Relaxed structures from a DFT study of O2 adsorbed on Si-terminated C54-TiSi2(111)

They can include metastable forms and reference structures, such as a clean host or a free molecule. Learned potentials proposed many of the starting structures, and made any amorphous part.

A slab (O2Si48Ti24), relaxed in rev-vdW-DF2 with the first 30 atoms held:
74
Lattice="11.8869 0 0 -3.2621 11.4608 0 0 0 22.5" pbc="T T F"
Si 0.07 2.651 6
Si 6.014 2.651 6
Si 2.945 6.471 6
Si 8.889 6.471 6
Si -0.123 10.292 6
Si 5.82 10.292 6
Si 3.042 1.896 6.934
Si 8.986 1.896 6.934
Si -0.026 5.716 6.934
Si 5.917 5.716 6.934
Si 2.849 9.536 6.934
Si 8.792 9.536 6.934
Ti 5.072 0.384 7.256
Ti 11.016 0.384 7.256
Ti 2.004 4.204 7.256
Ti 7.947 4.204 7.256
Ti -1.065 8.024 7.256
Ti 4.879 8.024 7.256
Ti -0.968 3.448 8.19
Ti 4.975 3.448 8.19
Ti 1.907 7.269 8.19
Ti 7.85 7.269 8.19
Ti -1.162 11.089 8.19
Ti 4.782 11.089 8.19
Si 1.062 1.936 8.512
Si 7.005 1.936 8.512
Si 3.937 5.757 8.512
Si 9.88 5.757 8.512
Si 0.868 9.577 8.512
Si 6.812 9.577 8.512
Si 9.939 1.201 9.444
Si 0.908 5.044 9.44
Si 4.004 1.215 9.452
Si 6.873 5.025 9.462
Si -2.142 8.848 9.453
Si 3.803 8.837 9.454
Si 8.876 3.443 9.727
Si 2.892 3.459 9.728
Si -0.146 7.289 9.727
Si 5.801 7.269 9.724
Si 2.73 11.085 9.733
Si 8.665 11.088 9.713
Si 5.915 2.705 10.547
Si 2.825 6.502 10.536
Si 8.76 6.527 10.536
Si -0.243 10.331 10.541
Si 5.68 10.323 10.55
Si -0.044 2.73 10.631
Ti 1.998 1.184 11.105
Ti 7.957 1.186 11.127
Ti -1.096 5.026 11.088
Ti 4.871 5.003 11.139
Ti 1.804 8.822 11.116
Ti 7.738 8.817 11.123
Ti 4.94 0.429 11.904
Ti 10.849 0.382 11.873
Ti 7.848 4.239 11.905
Ti -1.217 8.082 11.891
Ti 4.753 8.081 11.885
Ti 1.835 4.246 12.055
Si 3.853 2.724 12.18
Si 9.906 2.749 12.242
Si 0.74 6.598 12.242
Si -2.316 10.37 12.232
Si 6.705 6.551 12.251
Si 3.635 10.383 12.258
Si 6.166 2.589 12.91
Si 9.041 6.402 12.895
Si 3.046 6.531 12.897
Si 0.017 10.232 12.904
Si 5.96 10.223 12.923
Si 0.357 2.119 13.015
O 1.467 4.079 13.929
O 0.784 2.87 14.463

A slab (O2Si48Ti24), relaxed in rev-vdW-DF2 with the first 30 atoms held:
74
Lattice="11.8869 0 0 -3.2621 11.4608 0 0 0 22.5" pbc="T T F"
Si 0.07 2.651 6
Si 6.014 2.651 6
Si 2.945 6.471 6
Si 8.889 6.471 6
Si -0.123 10.292 6
Si 5.82 10.292 6
Si 3.042 1.896 6.934
Si 8.986 1.896 6.934
Si -0.026 5.716 6.934
Si 5.917 5.716 6.934
Si 2.849 9.536 6.934
Si 8.792 9.536 6.934
Ti 5.072 0.384 7.256
Ti 11.016 0.384 7.256
Ti 2.004 4.204 7.256
Ti 7.947 4.204 7.256
Ti -1.065 8.024 7.256
Ti 4.879 8.024 7.256
Ti -0.968 3.448 8.19
Ti 4.975 3.448 8.19
Ti 1.907 7.269 8.19
Ti 7.85 7.269 8.19
Ti -1.162 11.089 8.19
Ti 4.782 11.089 8.19
Si 1.062 1.936 8.512
Si 7.005 1.936 8.512
Si 3.937 5.757 8.512
Si 9.88 5.757 8.512
Si 0.868 9.577 8.512
Si 6.812 9.577 8.512
Si 4.016 1.211 9.448
Si 9.966 1.209 9.441
Si 0.906 5.059 9.434
Si -2.156 8.845 9.443
Si 6.862 5.018 9.459
Si 3.806 8.841 9.452
Si 2.879 3.442 9.708
Si 8.855 3.431 9.71
Si -0.155 7.293 9.723
Si 5.809 7.277 9.721
Si 2.733 11.085 9.717
Si 8.654 11.092 9.71
Si 8.735 6.515 10.53
Si -0.248 10.331 10.538
Si 5.704 10.324 10.541
Si -0.04 2.746 10.606
Si 5.919 2.708 10.587
Si 2.828 6.519 10.566
Ti -1.13 5.035 11.047
Ti 1.984 1.177 11.063
Ti 7.975 1.162 11.08
Ti 1.79 8.829 11.099
Ti 7.741 8.812 11.118
Ti 4.844 5.008 11.221
Ti 4.998 0.382 11.913
Ti 10.907 0.424 11.912
Ti 7.822 4.218 11.903
Ti -1.251 8.079 11.876
Ti 4.779 8.074 11.873
Ti 1.859 4.276 12.081
Si 3.878 2.531 12.206
Si 9.863 2.757 12.194
Si 0.684 6.593 12.244
Si 3.677 10.349 12.231
Si -2.287 10.358 12.208
Si 6.7 6.535 12.281
O 3.775 4.115 12.751
Si 6.388 2.371 12.913
Si 9.042 6.378 12.885
Si 2.872 6.88 12.947
Si 0.049 10.182 12.896
Si 6.009 10.224 12.908
Si 0.372 2.21 13.019
O 1.008 3.571 13.664

A slab (O2Si48Ti24), relaxed in rev-vdW-DF2 with the first 30 atoms held:
74
Lattice="11.8869 0 0 -3.2621 11.4608 0 0 0 22.5" pbc="T T F"
Si 0.07 2.651 6
Si 6.014 2.651 6
Si 2.945 6.471 6
Si 8.889 6.471 6
Si -0.123 10.292 6
Si 5.82 10.292 6
Si 3.042 1.896 6.934
Si 8.986 1.896 6.934
Si -0.026 5.716 6.934
Si 5.917 5.716 6.934
Si 2.849 9.536 6.934
Si 8.792 9.536 6.934
Ti 5.072 0.384 7.256
Ti 11.016 0.384 7.256
Ti 2.004 4.204 7.256
Ti 7.947 4.204 7.256
Ti -1.065 8.024 7.256
Ti 4.879 8.024 7.256
Ti -0.968 3.448 8.19
Ti 4.975 3.448 8.19
Ti 1.907 7.269 8.19
Ti 7.85 7.269 8.19
Ti -1.162 11.089 8.19
Ti 4.782 11.089 8.19
Si 1.062 1.936 8.512
Si 7.005 1.936 8.512
Si 3.937 5.757 8.512
Si 9.88 5.757 8.512
Si 0.868 9.577 8.512
Si 6.812 9.577 8.512
Si -2.145 8.854 9.448
Si 4.005 1.206 9.461
Si 9.94 1.213 9.458
Si 0.927 5.047 9.479
Si 6.871 5.029 9.466
Si 3.795 8.852 9.456
Si 2.921 3.438 9.722
Si 8.863 3.453 9.738
Si 5.796 7.277 9.727
Si 2.73 11.095 9.742
Si 8.67 11.096 9.733
Si -0.149 7.278 9.753
Si -0.056 2.7 10.532
Si 5.896 2.709 10.547
Si 2.855 6.51 10.519
Si 8.766 6.528 10.543
Si -0.242 10.342 10.539
Si 5.707 10.351 10.533
Ti 1.992 1.184 11.123
Ti 7.939 1.186 11.137
Ti -1.082 5.014 11.141
Ti 7.748 8.832 11.118
Ti 4.864 5.012 11.165
Ti 1.795 8.79 11.151
Ti 4.931 0.441 11.906
Ti 10.876 0.454 11.901
Ti 1.89 4.294 11.859
Ti 7.805 4.261 11.909
Ti -1.242 8.094 11.88
Ti 4.741 8.077 11.889
Si 3.821 2.748 12.24
Si 6.71 6.575 12.249
Si 9.759 2.749 12.273
Si -2.313 10.404 12.261
Si 3.603 10.365 12.27
Si 0.604 6.479 12.584
Si 6.151 2.59 12.91
Si 0.209 2.651 12.886
Si 9.046 6.393 12.907
Si 0.035 10.192 12.892
Si 5.943 10.25 12.887
Si 3.016 6.536 12.969
O 0.793 6.646 14.307
O 2.272 6.773 14.521

A slab (O2Si48Ti24), relaxed in rev-vdW-DF2 with the first 30 atoms held:
74
Lattice="11.8869 0 0 -3.2621 11.4608 0 0 0 22.5" pbc="T T F"
Si 0.07 2.651 6
Si 6.014 2.651 6
Si 2.945 6.471 6
Si 8.889 6.471 6
Si -0.123 10.292 6
Si 5.82 10.292 6
Si 3.042 1.896 6.934
Si 8.986 1.896 6.934
Si -0.026 5.716 6.934
Si 5.917 5.716 6.934
Si 2.849 9.536 6.934
Si 8.792 9.536 6.934
Ti 5.072 0.384 7.256
Ti 11.016 0.384 7.256
Ti 2.004 4.204 7.256
Ti 7.947 4.204 7.256
Ti -1.065 8.024 7.256
Ti 4.879 8.024 7.256
Ti -0.968 3.448 8.19
Ti 4.975 3.448 8.19
Ti 1.907 7.269 8.19
Ti 7.85 7.269 8.19
Ti -1.162 11.089 8.19
Ti 4.782 11.089 8.19
Si 1.062 1.936 8.512
Si 7.005 1.936 8.512
Si 3.937 5.757 8.512
Si 9.88 5.757 8.512
Si 0.868 9.577 8.512
Si 6.812 9.577 8.512
Si 6.863 5.063 9.445
Si -2.143 8.839 9.449
Si 4.002 1.207 9.457
Si 9.936 1.217 9.458
Si 0.937 5.032 9.451
Si 3.805 8.848 9.455
Si 2.933 3.455 9.736
Si 8.827 3.47 9.712
Si -0.146 7.273 9.732
Si 5.798 7.286 9.72
Si 2.722 11.079 9.722
Si 8.668 11.092 9.727
Si -0.003 2.705 10.542
Si 5.885 2.709 10.531
Si 2.832 6.516 10.537
Si -0.251 10.325 10.539
Si 5.696 10.347 10.538
Si 8.776 6.53 10.625
Ti 2.005 1.167 11.13
Ti 7.922 1.177 11.112
Ti -1.045 5.002 11.106
Ti 4.881 5.019 11.141
Ti 1.803 8.814 11.126
Ti 7.731 8.839 11.064
Ti 4.915 0.406 11.887
Ti 10.886 0.432 11.908
Ti 1.87 4.26 11.896
Ti -1.226 8.052 11.906
Ti 4.77 8.059 11.899
Si 9.825 2.729 12.122
Ti 7.814 4.231 12.077
Si -2.321 10.364 12.243
Si 3.642 10.368 12.231
Si 3.812 2.736 12.272
Si 0.743 6.56 12.282
Si 6.842 6.612 12.264
Si 6.123 2.476 12.878
Si 0.219 2.598 12.915
Si 3.079 6.428 12.895
Si 0.004 10.201 12.9
Si 5.982 10.219 12.895
Si 9.129 6.394 13.124
O 8.267 4.186 13.978
O 9.204 5.244 14.39

A slab (O2Si48Ti24), relaxed in rev-vdW-DF2 with the first 30 atoms held:
74
Lattice="11.8869 0 0 -3.2621 11.4608 0 0 0 22.5" pbc="T T F"
Si 0.07 2.651 6
Si 6.014 2.651 6
Si 2.945 6.471 6
Si 8.889 6.471 6
Si -0.123 10.292 6
Si 5.82 10.292 6
Si 3.042 1.896 6.934
Si 8.986 1.896 6.934
Si -0.026 5.716 6.934
Si 5.917 5.716 6.934
Si 2.849 9.536 6.934
Si 8.792 9.536 6.934
Ti 5.072 0.384 7.256
Ti 11.016 0.384 7.256
Ti 2.004 4.204 7.256
Ti 7.947 4.204 7.256
Ti -1.065 8.024 7.256
Ti 4.879 8.024 7.256
Ti -0.968 3.448 8.19
Ti 4.975 3.448 8.19
Ti 1.907 7.269 8.19
Ti 7.85 7.269 8.19
Ti -1.162 11.089 8.19
Ti 4.782 11.089 8.19
Si 1.062 1.936 8.512
Si 7.005 1.936 8.512
Si 3.937 5.757 8.512
Si 9.88 5.757 8.512
Si 0.868 9.577 8.512
Si 6.812 9.577 8.512
Si 9.938 1.199 9.449
Si 3.794 8.883 9.445
Si 3.998 1.207 9.455
Si 0.933 5.027 9.457
Si 6.867 5.037 9.458
Si -2.132 8.853 9.451
Si 2.916 3.439 9.722
Si 8.862 3.451 9.727
Si -0.136 7.275 9.736
Si 5.758 7.291 9.713
Si 2.729 11.107 9.72
Si 8.673 11.093 9.732
Si -0.057 2.684 10.539
Si 5.889 2.707 10.539
Si 2.816 6.529 10.531
Si 8.815 6.525 10.543
Si -0.237 10.337 10.537
Si 5.708 10.351 10.623
Ti 1.997 1.173 11.126
Ti 7.925 1.198 11.065
Ti -1.063 4.987 11.13
Ti 4.854 4.997 11.112
Ti 1.811 8.839 11.14
Ti 7.773 8.822 11.107
Ti 4.963 0.419 11.899
Ti 10.855 0.411 11.906
Ti 1.846 4.225 11.887
Ti 7.818 4.252 11.908
Ti -1.199 8.08 11.896
Si 6.757 6.55 12.123
Ti 4.745 8.051 12.082
Si 3.836 2.727 12.232
Si 9.76 2.723 12.244
Si 0.744 6.556 12.271
Si -2.325 10.381 12.282
Si 3.771 10.432 12.26
Si 0.198 2.56 12.9
Si 6.176 2.578 12.895
Si 3.055 6.295 12.878
Si 9.038 6.418 12.916
Si 0.011 10.247 12.895
Si 6.057 10.217 13.124
O 5.186 8.017 13.984
O 6.118 9.077 14.4
